Relaxed structures from a DFT study of the reaction SiH4* + Cl* → SiH3* + HCl* on Si-terminated C54-TiSi2(111) precovered with 10.3 Cl per nm²

They can include metastable forms and reference structures, such as a clean host or a free molecule. Learned potentials proposed many of the starting structures, and made any amorphous part.

A slab (Cl14Si48Ti24), relaxed in rev-vdW-DF2 with the first 30 atoms held:
86
Lattice="11.8869 0 0 -3.2621 11.4608 0 0 0 22.5" pbc="T T F"
Si 0.07 2.651 6
Si 6.014 2.651 6
Si 2.945 6.471 6
Si 8.889 6.471 6
Si -0.123 10.292 6
Si 5.82 10.292 6
Si 3.042 1.896 6.934
Si 8.986 1.896 6.934
Si -0.026 5.716 6.934
Si 5.917 5.716 6.934
Si 2.849 9.536 6.934
Si 8.792 9.536 6.934
Ti 5.072 0.384 7.256
Ti 11.016 0.384 7.256
Ti 2.004 4.204 7.256
Ti 7.947 4.204 7.256
Ti -1.065 8.024 7.256
Ti 4.879 8.024 7.256
Ti -0.968 3.448 8.19
Ti 4.975 3.448 8.19
Ti 1.907 7.269 8.19
Ti 7.85 7.269 8.19
Ti -1.162 11.089 8.19
Ti 4.782 11.089 8.19
Si 1.062 1.936 8.512
Si 7.005 1.936 8.512
Si 3.937 5.757 8.512
Si 9.88 5.757 8.512
Si 0.868 9.577 8.512
Si 6.812 9.577 8.512
Si 3.959 1.18 9.443
Si 9.88 1.213 9.421
Si 0.916 5.045 9.44
Si -2.132 8.843 9.443
Si 6.873 5.023 9.466
Si 3.781 8.857 9.461
Si 2.864 3.507 9.607
Si 8.883 3.519 9.742
Si -0.152 7.272 9.74
Si 5.808 7.251 9.662
Si 8.62 11.096 9.702
Si 2.697 11.146 9.752
Si -0.064 2.676 10.476
Si 2.809 6.448 10.461
Si -0.24 10.281 10.59
Si 5.688 10.311 10.557
Si 6.076 2.669 10.694
Si 8.835 6.489 10.735
Ti 7.714 8.843 10.982
Ti 1.942 1.097 11.1
Ti -0.962 4.979 11.121
Ti 4.88 5 11.122
Ti 8.041 1.125 11.193
Ti 1.75 8.744 11.197
Si 3.885 2.697 11.718
Ti 4.764 8.035 11.78
Ti 1.919 4.238 11.88
Ti -1.253 7.991 11.906
Ti 10.891 0.345 11.995
Ti 7.789 4.296 11.982
Ti 4.99 0.383 12.077
Si 6.826 6.657 12.065
Si 9.828 2.866 12.179
Si -2.301 10.226 12.212
Si 3.69 10.225 12.204
Si 0.653 6.424 12.748
Si 0.211 2.564 12.822
Si 3.064 6.481 12.774
Si 6.251 9.448 13.176
Si 0.152 9.6 13.281
Cl 2.931 0.475 13.386
Cl 8.995 0.297 13.488
Cl 5.723 4.297 13.517
Si 5.693 2.056 14.103
Cl 9.607 7.4 14.132
Cl -3.09 11.064 14.208
Si 8.714 5.353 14.254
Cl 2.898 10.748 14.296
Cl 1.543 3.367 14.352
Cl 0.869 6.506 14.884
Cl 7.464 2.298 15.209
Cl 6.406 9.076 15.209
Cl 10.247 4.356 15.299
Cl 0.096 9.595 15.368
Cl 4.361 2.164 15.713
Cl 7.424 5.809 15.838
